Relaxed surfaces of Ni4V9O27 (P1)

Miller indices refer to the conventional cell with roughly a = 7.1 Å, b = 9.9 Å, c = 12.9 Å, alpha = 103.5°, beta = 86.1°, gamma = 102.3°. A slab's termination, or an adsorbate's site, needn't be the most stable one. Unless it was free, the lattice is the bulk crystal's, which may come from another functional.

A (100) slab (16 Ni, 108 O and 36 V atoms, net moment 28 μB), relaxed in r2SCAN+U with the first 88 atoms held:
160
Lattice="9.9393 0 0 -3.0477 12.6757 0 0 0 28.9352" pbc="T T F"
Ni 3.303 3.066 9.651
Ni 0.729 4.503 9.723
Ni 5.672 7.255 9.652
Ni -2.025 11.507 9.677
Ni 8.413 0.28 9.762
Ni 5.868 1.736 9.837
Ni 3.093 8.737 9.767
Ni 0.529 10.157 9.864
O 6.724 0.203 10.825
O 4.098 1.637 10.818
O -0.778 4.39 10.803
O 6.308 5.87 10.848
O 1.29 6.043 10.833
O 1.502 8.663 10.805
O 1.994 0.122 10.923
O 8.913 1.82 10.879
O 1.7 3.289 10.924
O 4.253 4.319 10.913
O 4.029 7.506 10.91
O 6.596 8.578 10.904
O -1.22 10.101 10.85
O 3.598 10.281 10.918
O 6.354 11.7 10.997
O 6.659 3.139 11.167
O 1.304 11.596 11.224
O -0.905 7.474 11.299
V 3.349 0.419 11.744
V 8.42 3.137 11.68
V 5.633 4.641 11.703
V 0.785 7.304 11.707
V -2.006 8.875 11.748
V 3.075 11.574 11.74
V 1.653 3.129 12.632
V 3.973 7.36 12.626
V 6.272 11.575 12.675
O 5.257 0.598 13.046
O 7.615 4.778 12.957
O 2.525 1.648 13.059
O -0.039 3.031 13.06
O 4.8 5.877 13.071
O 2.276 7.27 13.056
O -0.001 9.098 13.109
O 7.129 10.085 13.077
O 4.55 11.519 13.089
O 0.103 0.216 13.418
O 7.701 1.97 13.399
O 5.129 3.407 13.393
O 2.313 4.447 13.408
O 0.114 6.221 13.353
O 7.451 7.646 13.389
O 4.638 8.687 13.387
O 2.367 10.464 13.425
O -0.21 11.874 13.42
V 8.31 6.111 13.731
V 5.981 1.921 13.796
V 0.672 10.406 13.861
V 2.011 0.418 14.738
V 9.162 1.929 14.727
V 4.34 4.628 14.723
V 1.536 6.179 14.742
V 6.657 8.806 14.724
V 3.87 10.408 14.762
O 1.004 1.899 15.251
O 3.259 6.127 15.266
O 5.586 10.363 15.26
O 8.306 5.906 15.356
O 5.897 1.788 15.474
O 5.657 4.884 15.53
O 8.577 0.615 15.644
O 3.365 0.706 15.559
O 8.664 3.211 15.576
O 3.527 3.412 15.638
O 1.014 7.47 15.55
O 5.799 7.7 15.571
O -1.956 9.139 15.602
O 0.627 10.245 15.575
O 3.338 11.675 15.595
O 0.827 4.853 15.671
O 3.167 9.064 15.687
O -1.787 11.857 15.654
Ni 1.78 3.34 16.609
Ni 4.149 7.53 16.61
Ni 6.391 11.781 16.634
Ni 6.89 0.555 16.719
Ni -0.794 4.778 16.68
Ni 1.57 9.011 16.725
Ni 4.345 2.011 16.795
Ni -0.994 10.431 16.821
O -0.808 4.573 6.111
O 6.89 0.358 6.191
O 1.588 8.837 6.166
O 6.475 3.039 6.307
O 1.605 5.861 6.318
O 9.317 1.588 6.404
O -1.113 7.34 6.375
O 3.988 10.054 6.424
O 1.212 11.507 6.414
V 7.525 1.666 6.816
V -0.17 5.853 6.794
V 2.231 10.097 6.856
O 4.383 5.336 7.052
O 2.351 1.168 7.212
O 6.9 9.76 7.255
V 5.685 4.114 7.484
V 0.617 1.52 7.629
V 2.775 5.784 7.601
V -1.812 8.396 7.613
V 0.511 12.582 7.641
V 5.212 10.031 7.689
O 6.835 4.868 8.262
O 4.796 0.491 8.508
O 7.436 1.577 8.536
O 0.476 2.864 8.531
O -0.041 5.671 8.48
O 2.756 7.169 8.468
O 7.167 7.409 8.498
O -0.587 8.974 8.538
O 4.929 3.064 8.619
O 2.165 9.954 8.621
O 5.023 11.388 8.557
O 0.192 0.238 8.658
O 2.355 4.504 8.716
O -0.334 11.536 8.681
O 4.724 8.749 8.762
O 7.579 4.697 17.677
O 4.817 6.09 17.726
O -0.065 8.974 17.738
O 5.155 0.559 17.799
O 2.641 1.937 17.787
O 0.131 3.558 17.838
O 2.494 7.782 17.834
O 7.273 10.392 17.824
O 7.228 2.084 17.909
O -0.435 6.338 17.905
O 4.815 11.909 17.928
O 0.571 0.291 17.979
O 2.768 4.482 17.995
O 5.222 8.661 17.992
O 1.829 10.601 17.973
V 7.051 3.49 18.714
V 1.798 0.912 18.841
V 4.074 5.083 18.774
V -0.565 7.688 18.79
V 6.445 9.303 18.841
V 1.691 11.971 18.846
O 5.323 3.786 19.104
O 7.729 8.109 19.309
O -0.026 12.331 19.284
V 0.06 3.42 19.601
V 2.444 7.61 19.605
V 4.722 11.779 19.644
O 1.085 2 20.04
O 8.256 3.436 20.025
O 3.42 6.2 20.041
O 0.674 7.62 20.025
O 5.712 10.313 20.08
O 2.947 11.915 20.067
O 8.481 0.344 20.313
O 0.691 4.687 20.296
O 3.06 8.88 20.31

A (100) slab (16 Ni, 108 O and 36 V atoms, net moment 28 μB), relaxed in r2SCAN+U with the first 44 atoms held:
160
Lattice="9.9393 0 0 -3.0477 12.6757 0 0 0 28.9352" pbc="T T F"
O -0.808 4.573 6.117
O 6.89 0.358 6.197
O 1.588 8.837 6.172
O 6.475 3.039 6.313
O 1.605 5.861 6.324
O 9.317 1.588 6.41
O -1.113 7.34 6.381
O 3.988 10.054 6.43
O 1.212 11.507 6.42
V 7.525 1.666 6.821
V -0.17 5.853 6.8
V 2.231 10.097 6.861
O 4.383 5.336 7.058
O 2.351 1.168 7.218
O 6.9 9.76 7.26
V 5.685 4.114 7.49
V 0.617 1.52 7.635
V 2.775 5.784 7.607
V -1.812 8.396 7.619
V 0.511 12.582 7.647
V 5.212 10.031 7.694
O 6.835 4.868 8.268
O 4.796 0.491 8.514
O 7.436 1.577 8.542
O 0.476 2.864 8.537
O -0.041 5.671 8.486
O 2.756 7.169 8.474
O 7.167 7.409 8.504
O -0.587 8.974 8.544
O 4.929 3.064 8.625
O 2.165 9.954 8.627
O 5.023 11.388 8.562
O 0.192 0.238 8.664
O 2.355 4.504 8.721
O -0.334 11.536 8.687
O 4.724 8.749 8.768
Ni 3.303 3.066 9.657
Ni 0.729 4.503 9.728
Ni 5.672 7.255 9.658
Ni -2.025 11.507 9.683
Ni 8.413 0.28 9.767
Ni 5.868 1.736 9.843
Ni 3.093 8.737 9.773
Ni 0.529 10.157 9.869
O 6.711 0.191 10.808
O 4.068 1.625 10.782
O -0.811 4.378 10.77
O 6.291 5.846 10.81
O 1.486 8.655 10.782
O -1.243 10.098 10.83
O 1.975 0.117 10.903
O 8.911 1.806 10.898
O 1.681 3.306 10.913
O 4.241 4.304 10.902
O 1.3 6.045 10.879
O 4.017 7.5 10.9
O 6.587 8.57 10.872
O 3.591 10.277 10.941
O 6.355 11.685 10.995
O 6.642 3.132 11.174
O 1.29 11.591 11.224
O -0.921 7.469 11.288
V 3.332 0.411 11.726
V 8.426 3.144 11.667
V 5.625 4.625 11.686
V 0.781 7.314 11.715
V -2.015 8.857 11.724
V 3.07 11.579 11.744
V 1.641 3.141 12.63
V 3.965 7.365 12.623
V 6.265 11.57 12.672
O 5.232 0.612 13.023
O 2.501 1.65 13.028
O 7.612 4.781 12.979
O -0.05 3.05 13.055
O 4.78 5.879 13.051
O 2.275 7.301 13.062
O -0.011 9.102 13.086
O 7.107 10.073 13.051
O 4.544 11.539 13.09
O 7.385 7.609 13.347
O 0.106 0.211 13.421
O 7.69 1.961 13.415
O 5.104 3.415 13.394
O 2.304 4.446 13.419
O 0.103 6.244 13.373
O 4.659 8.688 13.376
O 2.364 10.482 13.441
O -0.258 11.857 13.377
V 8.297 6.118 13.742
V 5.968 1.93 13.777
V 0.661 10.42 13.823
V 1.919 0.415 14.698
V 9.138 1.965 14.746
V 4.324 4.657 14.731
V 6.55 8.765 14.665
V 1.522 6.225 14.769
V 3.866 10.467 14.795
O 0.997 1.908 15.24
O 3.254 6.152 15.264
O 5.578 10.374 15.252
O 8.321 5.951 15.382
O 3.324 0.648 15.463
O 5.877 1.793 15.456
O 5.668 4.903 15.493
O -2.018 9.035 15.504
O 0.605 10.269 15.546
O 8.657 3.269 15.552
O 1.028 7.537 15.55
O 5.716 7.683 15.558
O 3.346 11.746 15.614
O -1.839 11.842 15.637
O 8.592 0.681 15.729
O 3.526 3.44 15.677
O 0.836 4.929 15.745
O 3.194 9.14 15.761
Ni 4.258 1.882 16.61
Ni -1.091 10.295 16.596
Ni 1.795 3.427 16.698
Ni -0.814 4.855 16.71
Ni 4.134 7.577 16.68
Ni 6.402 11.845 16.727
Ni 6.89 0.616 16.791
Ni 1.567 9.1 16.757
O 2.628 1.913 17.737
O 7.553 4.757 17.707
O 4.781 6.093 17.735
O -0.11 8.999 17.695
O 5.114 0.565 17.77
O 7.268 10.355 17.763
O 0.109 3.627 17.85
O 2.483 7.848 17.868
O 7.149 2.15 17.983
O -0.437 6.372 17.971
O 5.211 8.656 18.048
O 1.784 10.626 18.047
O 4.819 11.966 17.973
O 0.583 0.262 18.067
O 2.778 4.452 18.131
V 7.045 3.571 18.78
V -0.563 7.751 18.81
V 1.817 0.952 18.87
V 4.079 5.136 18.857
V 6.451 9.329 18.85
V 1.685 12.024 18.883
O 5.371 3.933 19.291
O 7.73 8.148 19.341
O 0.007 12.431 19.393
V 0.08 3.503 19.621
V 2.448 7.704 19.639
V 4.738 11.835 19.689
O 1.119 2.088 20.033
O 0.677 7.735 20.046
O 8.287 3.498 20.058
O 3.421 6.295 20.079
O 5.754 10.372 20.08
O 2.962 11.995 20.084
O 0.703 4.776 20.312
O 3.079 8.976 20.328
O 8.499 0.396 20.363

A (100) slab with H added as an adsorbate (1 H, 16 Ni, 108 O and 36 V atoms, net moment 29 μB), relaxed in r2SCAN+U with the first 44 atoms held:
161
Lattice="9.9393 0 0 -3.0477 12.6757 0 0 0 28.9352" pbc="T T F"
O -0.808 4.573 6.117
O 6.89 0.358 6.197
O 1.588 8.837 6.172
O 6.475 3.039 6.313
O 1.605 5.861 6.324
O 9.317 1.588 6.41
O -1.113 7.34 6.381
O 3.988 10.054 6.43
O 1.212 11.507 6.42
V 7.525 1.666 6.821
V -0.17 5.853 6.8
V 2.231 10.097 6.861
O 4.383 5.336 7.058
O 2.351 1.168 7.218
O 6.9 9.76 7.26
V 5.685 4.114 7.49
V 0.617 1.52 7.635
V 2.775 5.784 7.607
V -1.812 8.396 7.619
V 0.511 12.582 7.647
V 5.212 10.031 7.694
O 6.835 4.868 8.268
O 4.796 0.491 8.514
O 7.436 1.577 8.542
O 0.476 2.864 8.537
O -0.041 5.671 8.486
O 2.756 7.169 8.474
O 7.167 7.409 8.504
O -0.587 8.974 8.544
O 4.929 3.064 8.625
O 2.165 9.954 8.627
O 5.023 11.388 8.562
O 0.192 0.238 8.664
O 2.355 4.504 8.721
O -0.334 11.536 8.687
O 4.724 8.749 8.768
Ni 3.303 3.066 9.657
Ni 0.729 4.503 9.728
Ni 5.672 7.255 9.658
Ni -2.025 11.507 9.683
Ni 8.413 0.28 9.767
Ni 5.868 1.736 9.843
Ni 3.093 8.737 9.773
Ni 0.529 10.157 9.869
O 6.711 0.188 10.805
O 4.067 1.622 10.783
O -0.806 4.378 10.768
O 6.286 5.844 10.797
O 1.484 8.653 10.781
O -1.237 10.102 10.83
O 1.974 0.119 10.903
O 8.906 1.805 10.91
O 1.679 3.304 10.914
O 4.248 4.29 10.911
O 1.303 6.047 10.877
O 4.025 7.504 10.901
O 6.589 8.583 10.856
O 3.59 10.276 10.943
O 6.358 11.694 10.996
O 6.642 3.121 11.165
O 1.288 11.588 11.231
O -0.926 7.459 11.306
V 3.329 0.412 11.73
V 8.423 3.151 11.672
V 5.637 4.624 11.686
V 0.789 7.312 11.72
V -2.017 8.86 11.719
V 3.069 11.577 11.745
V 1.639 3.142 12.632
V 3.975 7.364 12.624
V 6.266 11.577 12.674
O 7.584 4.766 12.923
O 5.233 0.606 13.021
O 2.494 1.649 13.034
O 4.786 5.875 13.048
O 2.292 7.309 13.049
O 7.108 10.083 13.049
O -0.052 3.056 13.07
O -0.023 9.104 13.083
O 4.547 11.538 13.088
O 7.352 7.629 13.314
O 0.103 0.218 13.437
O 7.687 1.97 13.433
O 5.096 3.401 13.402
O 2.318 4.441 13.417
O 0.123 6.236 13.37
O 4.669 8.694 13.386
O 2.369 10.467 13.442
O -0.263 11.865 13.379
V 8.288 6.126 13.66
V 5.96 1.925 13.783
V 0.658 10.419 13.818
V 1.905 0.405 14.698
V 4.315 4.658 14.743
V 6.543 8.745 14.654
V 9.129 1.963 14.759
V 1.509 6.193 14.779
V 3.874 10.432 14.783
O 5.589 10.369 15.248
O 0.99 1.903 15.262
O 8.228 5.953 15.267
O 3.278 6.146 15.266
O 3.301 0.647 15.477
O 5.861 1.773 15.465
O 5.666 4.892 15.496
O -2.025 9.021 15.492
O 0.571 10.271 15.532
O 8.665 3.254 15.599
O 1.039 7.527 15.558
O 5.709 7.676 15.576
O 3.343 11.708 15.607
O -1.848 11.825 15.639
O 8.577 0.67 15.732
O 3.521 3.438 15.704
O 0.882 4.933 15.753
O 3.243 9.103 15.768
Ni 4.246 1.874 16.615
Ni -1.101 10.271 16.592
Ni 1.785 3.425 16.697
Ni -0.928 4.857 16.708
Ni 4.133 7.546 16.673
Ni 1.557 9.065 16.745
Ni 6.383 11.815 16.7
Ni 6.861 0.582 16.775
O 5.063 0.491 17.739
O 4.774 6.077 17.749
O -0.16 8.956 17.731
O 2.616 1.915 17.784
O 7.382 4.665 17.819
O 7.254 10.34 17.769
O 2.531 7.796 17.88
O 0.564 0.262 18.047
O 7.039 2.084 18.023
O 0.141 3.59 18.023
O -0.618 6.342 17.979
O 4.806 11.944 17.967
O 5.206 8.626 18.067
O 1.752 10.565 18.07
O 2.719 4.479 18.151
V 6.935 3.491 18.849
V -0.622 7.725 18.817
V 1.793 0.923 18.87
V 4.043 5.127 18.871
V 6.432 9.328 18.866
V 1.648 11.978 18.873
O 5.248 3.877 19.359
O 7.708 8.165 19.413
O -0.046 12.39 19.379
V 2.461 7.687 19.631
V 0.053 3.424 19.678
V 4.704 11.823 19.68
O 0.675 7.514 20.03
O 1.038 2.03 20.091
O 8.309 3.378 20.079
O 3.432 6.293 20.118
O 5.715 10.364 20.089
O 2.929 11.986 20.073
O 3.008 8.992 20.337
O 8.468 0.379 20.361
H 0.652 5.73 20.364
O 0.714 4.769 20.537

A (100) slab with H added as an adsorbate (1 H, 16 Ni, 108 O and 36 V atoms, net moment 29 μB), relaxed in r2SCAN+U with the first 44 atoms held:
161
Lattice="9.9393 0 0 -3.0477 12.6757 0 0 0 28.9352" pbc="T T F"
O 8.481 0.344 6.117
O 0.691 4.687 6.133
O 3.06 8.88 6.12
O 5.712 10.313 6.349
O 1.085 2 6.389
O 8.256 3.436 6.404
O 3.42 6.2 6.389
O 0.674 7.62 6.404
O 2.947 11.915 6.363
V 0.06 3.42 6.829
V 2.444 7.61 6.825
V 4.722 11.779 6.786
O 7.729 8.109 7.121
O -0.026 12.331 7.146
O 5.323 3.786 7.325
V 1.798 0.912 7.589
V -0.565 7.688 7.639
V 6.445 9.303 7.588
V 1.691 11.971 7.584
V 7.051 3.49 7.716
V 4.074 5.083 7.656
O 2.768 4.482 8.435
O 5.222 8.661 8.438
O 0.571 0.291 8.45
O 7.228 2.084 8.521
O -0.435 6.338 8.524
O 1.829 10.601 8.457
O 4.815 11.909 8.502
O 5.155 0.559 8.631
O 2.641 1.937 8.642
O 0.131 3.558 8.591
O 2.494 7.782 8.595
O 7.273 10.392 8.605
O 4.817 6.09 8.704
O -0.065 8.974 8.691
O 7.579 4.697 8.753
Ni 4.345 2.011 9.635
Ni -0.994 10.431 9.608
Ni 6.89 0.555 9.711
Ni -0.794 4.778 9.749
Ni 1.57 9.011 9.705
Ni 1.78 3.34 9.821
Ni 4.149 7.53 9.82
Ni 6.391 11.781 9.795
O 3.571 3.438 10.742
O 0.847 4.873 10.726
O 3.19 9.086 10.713
O -1.749 11.871 10.74
O 8.591 0.627 10.761
O 5.803 7.701 10.845
O -1.96 9.14 10.794
O 0.636 10.252 10.836
O 3.387 0.723 10.863
O 8.674 3.213 10.907
O 5.709 4.883 10.905
O 1.023 7.481 10.904
O 3.337 11.692 10.874
O 5.895 1.792 10.959
O 8.342 5.901 11.047
O 1.024 1.903 11.183
O 3.279 6.138 11.191
O 5.592 10.381 11.172
V 2.029 0.43 11.677
V 9.171 1.913 11.715
V 4.38 4.645 11.692
V 1.536 6.177 11.691
V 6.657 8.81 11.687
V 3.874 10.404 11.674
V 5.989 1.911 12.638
V 0.676 10.407 12.561
V 8.314 6.099 12.679
O 0.116 0.21 12.988
O 7.706 1.938 13.045
O 5.152 3.395 13.024
O 2.319 4.432 13.008
O 7.469 7.645 12.997
O 4.66 8.692 13.01
O 2.362 10.437 13.025
O -0.179 11.885 12.992
O 0.108 6.187 13.065
O 2.584 1.675 13.345
O 4.88 5.875 13.317
O -0.044 9.115 13.298
O 7.189 10.119 13.301
O 5.255 0.592 13.409
O -0.023 2.989 13.399
O 2.269 7.253 13.405
O 4.549 11.489 13.388
O 7.612 4.763 13.45
V 6.289 11.563 13.733
V 1.67 3.115 13.782
V 4.001 7.341 13.752
V -1.905 8.883 14.63
V 3.461 0.443 14.664
V 5.76 4.666 14.694
V 3.094 11.517 14.746
V 8.435 3.042 14.789
V 0.816 7.257 14.751
O -0.936 7.46 15.101
O 1.31 11.6 15.231
O 6.677 3.115 15.286
O 2.053 0.212 15.436
O 4.13 7.453 15.436
O 6.629 8.683 15.411
O 6.389 11.684 15.416
O 1.724 3.269 15.512
O 4.337 4.425 15.456
O 4.167 1.669 15.62
O 8.906 1.715 15.582
O 6.446 5.881 15.554
O 1.278 5.967 15.595
O -1.151 10.113 15.577
O 3.544 10.209 15.58
O 6.712 0.125 15.709
O -0.783 4.28 15.682
O 1.403 8.564 15.707
Ni -1.919 11.63 16.547
Ni 3.401 3.215 16.596
Ni 5.807 7.381 16.561
Ni 5.878 1.699 16.692
Ni 0.737 4.383 16.731
Ni 3.124 8.616 16.726
Ni 0.506 10.051 16.672
Ni 8.418 0.188 16.761
O 2.368 4.472 17.727
O 4.878 8.704 17.738
O -0.305 11.57 17.736
O 0.25 0.193 17.764
O 4.966 3.144 17.777
O 7.309 7.48 17.755
O -0.077 5.53 17.94
O 4.791 0.544 18.031
O 7.446 1.511 17.96
O 0.515 2.802 17.975
O 2.882 7.108 18.039
O 2.106 9.857 18.018
O 5.109 11.32 17.981
O -0.506 9.015 18.091
O 6.786 5.004 18.381
V 0.627 1.437 18.848
V -1.803 8.342 18.849
V 5.245 9.939 18.824
V 0.509 12.553 18.838
V 2.755 5.714 18.874
V 5.654 4.102 19.025
O 2.338 1.069 19.345
O 6.893 9.61 19.356
O 4.272 5.192 19.56
V -0.26 5.704 19.616
V 7.519 1.599 19.678
V 2.191 10.014 19.676
O -1.221 7.149 20.049
O 3.896 9.982 20.049
O 9.312 1.473 20.062
O 6.452 2.979 20.147
O 1.511 5.989 20.106
O 1.255 11.433 20.07
O 6.871 0.302 20.311
O -0.764 4.387 20.344
H 1.521 7.726 20.382
O 1.488 8.699 20.535

A (100) slab with H added as an adsorbate (1 H, 16 Ni, 108 O and 36 V atoms, net moment 29 μB), relaxed in r2SCAN+U with the first 44 atoms held:
161
Lattice="9.9393 0 0 -3.0477 12.6757 0 0 0 28.9352" pbc="T T F"
O -0.808 4.573 6.117
O 6.89 0.358 6.197
O 1.588 8.837 6.172
O 6.475 3.039 6.313
O 1.605 5.861 6.324
O 9.317 1.588 6.41
O -1.113 7.34 6.381
O 3.988 10.054 6.43
O 1.212 11.507 6.42
V 7.525 1.666 6.821
V -0.17 5.853 6.8
V 2.231 10.097 6.861
O 4.383 5.336 7.058
O 2.351 1.168 7.218
O 6.9 9.76 7.26
V 5.685 4.114 7.49
V 0.617 1.52 7.635
V 2.775 5.784 7.607
V -1.812 8.396 7.619
V 0.511 12.582 7.647
V 5.212 10.031 7.694
O 6.835 4.868 8.268
O 4.796 0.491 8.514
O 7.436 1.577 8.542
O 0.476 2.864 8.537
O -0.041 5.671 8.486
O 2.756 7.169 8.474
O 7.167 7.409 8.504
O -0.587 8.974 8.544
O 4.929 3.064 8.625
O 2.165 9.954 8.627
O 5.023 11.388 8.562
O 0.192 0.238 8.664
O 2.355 4.504 8.721
O -0.334 11.536 8.687
O 4.724 8.749 8.768
Ni 3.303 3.066 9.657
Ni 0.729 4.503 9.728
Ni 5.672 7.255 9.658
Ni -2.025 11.507 9.683
Ni 8.413 0.28 9.767
Ni 5.868 1.736 9.843
Ni 3.093 8.737 9.773
Ni 0.529 10.157 9.869
O 6.707 0.189 10.811
O 4.072 1.626 10.786
O -0.812 4.379 10.769
O 6.287 5.847 10.816
O 1.488 8.655 10.782
O -1.245 10.097 10.821
O 1.972 0.129 10.891
O 8.91 1.807 10.897
O 1.683 3.313 10.917
O 4.237 4.303 10.906
O 1.298 6.046 10.892
O 4.012 7.495 10.9
O 6.588 8.567 10.874
O 3.593 10.274 10.939
O 6.359 11.692 10.997
O 6.641 3.134 11.177
O 1.286 11.587 11.239
O -0.922 7.46 11.283
V 3.326 0.41 11.722
V 8.425 3.145 11.665
V 5.621 4.624 11.69
V 0.777 7.322 11.719
V -2.01 8.858 11.723
V 3.078 11.573 11.749
V 1.641 3.15 12.632
V 3.966 7.361 12.623
V 6.269 11.573 12.674
O 5.231 0.616 13.033
O 2.501 1.664 13.026
O 7.616 4.784 12.982
O 7.116 10.075 13.044
O -0.05 3.049 13.052
O 4.774 5.871 13.062
O 2.277 7.303 13.08
O -0.022 9.099 13.051
O 4.554 11.544 13.078
O 7.382 7.603 13.345
O 0.103 0.223 13.43
O 7.686 1.955 13.413
O 5.107 3.415 13.401
O 2.301 4.455 13.435
O 0.102 6.256 13.388
O 4.675 8.68 13.363
O 2.375 10.479 13.446
O -0.28 11.882 13.358
V 8.292 6.123 13.745
V 5.968 1.927 13.785
V 0.65 10.427 13.785
V 1.921 0.403 14.688
V 9.142 1.952 14.735
V 4.318 4.649 14.734
V 6.54 8.771 14.672
V 1.524 6.22 14.773
V 3.85 10.44 14.806
O 0.998 1.908 15.243
O 5.599 10.372 15.242
O 3.252 6.141 15.29
O 8.313 5.952 15.39
O 3.322 0.639 15.467
O 5.872 1.793 15.472
O 8.654 3.258 15.538
O 5.651 4.896 15.514
O -2.017 9.02 15.497
O 0.533 10.28 15.47
O 1.045 7.519 15.593
O 5.725 7.672 15.564
O 3.347 11.736 15.624
O -1.842 11.84 15.632
O 8.591 0.674 15.722
O 3.519 3.423 15.676
O 0.823 4.917 15.739
O 3.251 9.134 15.75
Ni 4.253 1.868 16.612
Ni -1.103 10.281 16.583
Ni 1.775 3.396 16.664
Ni -0.834 4.838 16.69
Ni 4.143 7.571 16.684
Ni 1.525 9.08 16.749
Ni 6.387 11.81 16.678
Ni 6.888 0.607 16.77
O 2.611 1.897 17.742
O 7.516 4.72 17.677
O 5.115 0.547 17.811
O 0.095 3.616 17.843
O 4.774 6.096 17.805
O -0.245 8.955 17.757
O 7.233 10.323 17.757
O 7.143 2.122 17.993
O -0.512 6.347 17.98
O 1.649 10.61 18.021
O 4.814 11.97 17.962
O 0.582 0.216 18.07
O 2.769 4.446 18.096
O 2.513 7.847 18.05
O 5.154 8.676 18.087
V 7.021 3.553 18.765
V -0.646 7.721 18.825
V 1.798 0.937 18.871
V 4.055 5.098 18.863
V 6.419 9.337 18.862
V 1.647 11.994 18.879
O 5.328 3.886 19.279
O 7.647 8.123 19.379
O 0.005 12.435 19.434
V 0.053 3.489 19.607
V 2.4 7.652 19.704
V 4.749 11.862 19.669
O 1.075 2.06 20.026
O 8.261 3.519 20.047
O 3.311 6.251 20.122
O 0.677 7.671 20.054
O 5.765 10.435 20.099
O 2.95 11.745 20.081
O 0.699 4.747 20.307
O 8.39 0.48 20.356
H 2.933 9.941 20.408
O 3.067 8.985 20.582

A (100) slab with H added as an adsorbate (1 H, 16 Ni, 108 O and 36 V atoms, net moment 29 μB), relaxed in r2SCAN+U with the first 44 atoms held:
161
Lattice="9.9393 0 0 -3.0477 12.6757 0 0 0 28.9352" pbc="T T F"
O -0.808 4.573 6.117
O 6.89 0.358 6.197
O 1.588 8.837 6.172
O 6.475 3.039 6.313
O 1.605 5.861 6.324
O 9.317 1.588 6.41
O -1.113 7.34 6.381
O 3.988 10.054 6.43
O 1.212 11.507 6.42
V 7.525 1.666 6.821
V -0.17 5.853 6.8
V 2.231 10.097 6.861
O 4.383 5.336 7.058
O 2.351 1.168 7.218
O 6.9 9.76 7.26
V 5.685 4.114 7.49
V 0.617 1.52 7.635
V 2.775 5.784 7.607
V -1.812 8.396 7.619
V 0.511 12.582 7.647
V 5.212 10.031 7.694
O 6.835 4.868 8.268
O 4.796 0.491 8.514
O 7.436 1.577 8.542
O 0.476 2.864 8.537
O -0.041 5.671 8.486
O 2.756 7.169 8.474
O 7.167 7.409 8.504
O -0.587 8.974 8.544
O 4.929 3.064 8.625
O 2.165 9.954 8.627
O 5.023 11.388 8.562
O 0.192 0.238 8.664
O 2.355 4.504 8.721
O -0.334 11.536 8.687
O 4.724 8.749 8.768
Ni 3.303 3.066 9.657
Ni 0.729 4.503 9.728
Ni 5.672 7.255 9.658
Ni -2.025 11.507 9.683
Ni 8.413 0.28 9.767
Ni 5.868 1.736 9.843
Ni 3.093 8.737 9.773
Ni 0.529 10.157 9.869
O 6.707 0.188 10.808
O 4.071 1.626 10.784
O -0.812 4.378 10.771
O 6.293 5.846 10.812
O 1.487 8.655 10.781
O -1.246 10.096 10.823
O 1.972 0.129 10.888
O 8.909 1.806 10.901
O 1.68 3.312 10.913
O 4.24 4.307 10.9
O 1.297 6.047 10.89
O 4.012 7.496 10.9
O 6.588 8.564 10.881
O 3.593 10.273 10.94
O 6.362 11.693 11
O 6.641 3.131 11.183
O 1.286 11.588 11.235
O -0.922 7.461 11.286
V 3.325 0.409 11.719
V 8.427 3.145 11.669
V 5.623 4.627 11.686
V 0.776 7.322 11.719
V -2.01 8.858 11.728
V 3.078 11.573 11.749
V 1.638 3.149 12.63
V 3.969 7.367 12.623
V 6.272 11.569 12.677
O 5.233 0.618 13.021
O 2.497 1.662 13.021
O 7.616 4.786 12.989
O 7.117 10.073 13.05
O -0.054 3.05 13.06
O 4.779 5.876 13.057
O 2.279 7.305 13.075
O -0.018 9.097 13.06
O 4.556 11.546 13.077
O 0.106 0.217 13.441
O 7.692 1.959 13.421
O 5.102 3.417 13.39
O 2.301 4.452 13.427
O 0.102 6.251 13.387
O 7.393 7.605 13.358
O 4.677 8.688 13.36
O 2.376 10.488 13.447
O -0.287 11.876 13.357
V 5.969 1.933 13.766
V 8.295 6.122 13.758
V 0.651 10.426 13.796
V 1.917 0.4 14.679
V 9.143 1.962 14.748
V 4.327 4.658 14.727
V 6.538 8.768 14.685
V 1.527 6.231 14.767
V 3.853 10.431 14.802
O 0.996 1.911 15.239
O 3.255 6.14 15.277
O 5.607 10.378 15.25
O 3.327 0.646 15.435
O 8.319 5.953 15.405
O 5.865 1.795 15.452
O 5.669 4.89 15.498
O -2.03 9.021 15.53
O 0.542 10.281 15.48
O 8.661 3.264 15.559
O 1.038 7.53 15.574
O 5.713 7.666 15.559
O 3.355 11.723 15.64
O 8.585 0.676 15.741
O 3.524 3.432 15.669
O 0.835 4.927 15.746
O 3.262 9.125 15.726
O -1.834 11.852 15.657
Ni 4.247 1.874 16.586
Ni -1.095 10.282 16.596
Ni 6.855 0.61 16.736
Ni 1.798 3.413 16.667
Ni -0.806 4.866 16.715
Ni 4.128 7.54 16.701
Ni 6.39 11.811 16.666
Ni 1.554 9.06 16.772
O 2.589 1.846 17.698
O 5.08 0.53 17.77
O 0.124 3.636 17.845
O 7.579 4.726 17.77
O 4.779 6.037 17.776
O -0.214 9.009 17.775
O 7.225 10.355 17.786
O 7.074 2.124 17.951
O -0.48 6.386 17.983
O 2.525 7.766 17.959
O 1.76 10.605 18.032
O 4.802 12.03 18.042
O 0.514 0.249 18.109
O 5.205 8.65 18.062
O 2.795 4.352 18.16
V 7.042 3.525 18.79
V -0.604 7.758 18.846
V 1.794 0.924 18.855
V 4.08 5.081 18.892
V 6.427 9.33 18.867
V 1.651 11.988 18.863
O 5.408 3.892 19.357
O 7.653 8.172 19.399
O -0.022 12.38 19.37
V 0.123 3.498 19.597
V 2.439 7.635 19.676
V 4.71 11.862 19.697
O 1.167 2.102 20.032
O 8.329 3.234 20.05
O 3.404 6.188 20.121
O 0.651 7.739 20.062
O 5.645 10.457 20.094
O 2.994 11.922 20.074
O 0.617 4.8 20.336
H 8.351 1.482 20.384
O 3.113 8.898 20.358
O 8.464 0.514 20.54
